Relaxed structures: Fm-3m PbSe(100) on P-4m2 InGaSb2(100) [zincblende (110)]

3 cells of PbSe(100) on 2 of InGaSb2(100), with [011] along [010]; the film is strained by +2.3% and −2.0% in the plane and +0.2% along its normal. The learned potential PET-MAD placed the film on the substrate, for up to three pairs of terminations. DFT then relaxed up to 6 Å on each side of the interface, with the rest of the substrate held and the rest of the film rigid, and the same atoms of each slab alone.

The strained slab of Fm-3m PbSe(100) alone (24 Pb and 24 Se atoms), relaxed in r2SCAN+rVV10:
48
Lattice="4.4447 0 0 0 12.7764 0 0 0 34.56" pbc="T T F"
Pb 2.285 1.398 6.611
Se 4.355 3.527 6.57
Pb 2.284 5.656 6.611
Se 4.355 7.784 6.571
Pb 2.285 9.913 6.614
Se 4.355 12.043 6.573
Se 2.164 1.395 9.498
Pb 4.415 3.526 9.485
Se 2.163 5.655 9.498
Pb 4.414 7.786 9.485
Se 2.163 9.913 9.5
Pb 4.415 12.041 9.487
Pb 2.192 1.397 12.664
Se 4.414 3.527 12.664
Pb 2.192 5.656 12.664
Se 4.414 7.785 12.664
Pb 2.192 9.915 12.664
Se 4.414 12.044 12.664
Se 2.192 1.397 15.742
Pb 4.414 3.527 15.742
Se 2.192 5.656 15.742
Pb 4.414 7.785 15.742
Se 2.192 9.915 15.742
Pb 4.414 12.044 15.742
Pb 2.192 1.397 18.82
Se 4.414 3.527 18.82
Pb 2.192 5.656 18.82
Se 4.414 7.785 18.82
Pb 2.192 9.915 18.82
Se 4.414 12.044 18.82
Se 2.192 1.397 21.898
Pb 4.414 3.527 21.898
Se 2.192 5.656 21.898
Pb 4.414 7.785 21.898
Se 2.192 9.915 21.898
Pb 4.414 12.044 21.898
Pb 2.188 1.396 25.103
Se 4.409 3.523 25.094
Pb 2.188 5.655 25.103
Se 4.409 7.782 25.094
Pb 2.188 9.914 25.103
Se 4.409 12.041 25.094
Se 2.192 1.391 27.999
Pb 4.41 3.523 27.979
Se 2.192 5.65 27.999
Pb 4.41 7.782 27.979
Se 2.192 9.909 27.999
Pb 4.41 12.041 27.979

The interface (10 Ga, 10 In, 24 Pb, 20 Sb and 24 Se atoms), relaxed in r2SCAN+rVV10:
88
Lattice="4.4447 0 0 0 12.7764 0 0 0 60.48" pbc="T T F"
Sb 2.215 4.46 7.807
Sb 2.215 10.848 7.807
In 4.438 5.939 8.558
In 4.438 12.327 8.558
Sb 0.003 1.752 10.25
Ga 2.228 3.246 10.19
Sb 0.003 8.14 10.25
Ga 2.228 9.634 10.19
In 0 0 12.467
Sb 2.222 4.681 12.467
In 0 6.388 12.467
Sb 2.222 11.069 12.467
Sb 0 1.708 14.689
Ga 2.222 3.194 14.689
Sb 0 8.096 14.689
Ga 2.222 9.582 14.689
In 0 0 16.912
Sb 2.222 4.681 16.912
In 0 6.388 16.912
Sb 2.222 11.069 16.912
Sb 0 1.708 19.134
Ga 2.222 3.194 19.134
Sb 0 8.096 19.134
Ga 2.222 9.582 19.134
In 0 0 21.356
Sb 2.222 4.681 21.356
In 0 6.388 21.356
Sb 2.222 11.069 21.356
Ga 2.22 3.161 23.522
Sb 4.442 1.689 23.593
Sb 4.441 8.083 23.609
Ga 2.219 9.592 23.602
Sb 2.217 4.687 25.71
Sb 2.216 11.078 25.829
In 4.439 12.771 25.836
In 4.439 6.397 25.879
Ga 2.213 2.751 27.474
Ga 2.215 9.493 28.005
Sb 4.437 8.027 28.122
Sb 4.436 1.547 28.241
Se 2.213 10.528 30.268
Pb 4.432 12.533 30.951
Se 2.211 6.177 31.221
Pb 4.429 8.148 31.172
Se 2.211 1.906 31.294
Pb 4.428 3.942 31.275
Pb 2.207 1.759 34.19
Se 4.431 3.946 34.157
Pb 2.207 6.098 34.181
Se 4.431 12.411 34.163
Se 4.431 8.219 34.331
Pb 2.206 10.315 34.374
Se 2.209 1.808 37.311
Pb 4.431 3.937 37.311
Se 2.209 6.066 37.311
Pb 4.431 8.196 37.311
Se 2.209 10.325 37.311
Pb 4.431 12.455 37.311
Pb 2.209 1.808 40.389
Se 4.431 3.937 40.389
Pb 2.209 6.066 40.389
Se 4.431 8.196 40.389
Pb 2.209 10.325 40.389
Se 4.431 12.455 40.389
Se 2.209 1.808 43.468
Pb 4.431 3.937 43.468
Se 2.209 6.066 43.468
Pb 4.431 8.196 43.468
Se 2.209 10.325 43.468
Pb 4.431 12.455 43.468
Pb 2.209 1.808 46.546
Se 4.431 3.937 46.546
Pb 2.209 6.066 46.546
Se 4.431 8.196 46.546
Pb 2.209 10.325 46.546
Se 4.431 12.455 46.546
Se 2.204 1.804 49.742
Se 2.204 6.063 49.742
Se 2.204 10.322 49.742
Pb 4.428 3.936 49.751
Pb 4.428 8.195 49.751
Pb 4.428 12.454 49.751
Pb 2.205 1.805 52.627
Se 4.432 3.932 52.647
Pb 2.205 6.063 52.627
Se 4.432 8.19 52.647
Pb 2.205 10.322 52.627
Se 4.432 12.449 52.647
